Relaxed crystal structures

Ba2Y2Zn8O13 (P1), relaxed in r2SCAN:
{"group": "P1", "cell": {"a": 6.325, "b": 6.356, "c": 10.146, "alpha": 90.21, "beta": 90.15, "gamma": 60.62}, "sites": [["Ba", "1a", 0, 0, 0], ["Ba", "1a", 0.3484, 0.3105, 0.4953], ["Y", "1a", 0.3064, 0.306, 0.134], ["Y", "1a", 0.9949, 0.9955, 0.6273], ["Zn", "1a", 0.5016, 0.5055, 0.7846], ["Zn", "1a", 0.655, 0.6619, 0.5514], ["Zn", "1a", 0.6879, 0.6839, 0.0659], ["Zn", "1a", 0.8332, 0.8431, 0.3071], ["Zn", "1a", 0.8262, 0.3207, 0.3147], ["Zn", "1a", 0.3215, 0.8154, 0.3154], ["Zn", "1a", 0.0128, 0.4865, 0.8075], ["Zn", "1a", 0.4934, 0.0096, 0.8094], ["O", "1a", 0.1779, 0.164, 0.2804], ["O", "1a", 0.1931, 0.1854, 0.7123], ["O", "1a", 0.6623, 0.6604, 0.2524], ["O", "1a", 0.6747, 0.6737, 0.7491], ["O", "1a", 0.7822, 0.8688, 0.4962], ["O", "1a", 0.797, 0.3231, 0.504], ["O", "1a", 0.3153, 0.7645, 0.5035], ["O", "1a", 0.978, 0.4375, 0.9976], ["O", "1a", 0.4445, 0.9763, 0.999], ["O", "1a", 0.1523, 0.6766, 0.2163], ["O", "1a", 0.6764, 0.1631, 0.2152], ["O", "1a", 0.1637, 0.693, 0.7918], ["O", "1a", 0.6916, 0.1688, 0.7903]]}
